Relaxed crystal structures

AlBO3 (C2/c), relaxed in HSE06:
{"group": "C2/c", "cell": {"a": 8.452, "b": 7.959, "c": 4.526, "beta": 101.93}, "sites": [["Al", "4e", 0, 0.8986, 0.25], ["Al", "4e", 0, 0.294, 0.25], ["B", "8f", 0.3034, 0.085, 0.2057], ["O", "8f", 0.1212, 0.091, 0.1382], ["O", "8f", 0.3781, 0.2288, 0.3681], ["O", "8f", 0.3539, 0.0638, 0.9029]]}

AlBO3 (Pna21), relaxed in r2SCAN:
{"group": "Pna2_1", "cell": {"a": 4.679, "b": 7.921, "c": 8.318}, "sites": [["Al", "4a", 0.2045, 0.6476, 0.249], ["Al", "4a", 0.1924, 0.0381, 0.2693], ["B", "4a", 0.4424, 0.3306, 0.0539], ["B", "4a", 0.6497, 0.1652, 0.4527], ["O", "4a", 0.8665, 0.6595, 0.1324], ["O", "4a", 0.3866, 0.4885, 0.1331], ["O", "4a", 0.7415, 0.299, 0.109], ["O", "4a", 0.0493, 0.8373, 0.3737], ["O", "4a", 0.5311, 0.0186, 0.3739], ["O", "4a", 0.466, 0.3114, 0.4007]]}
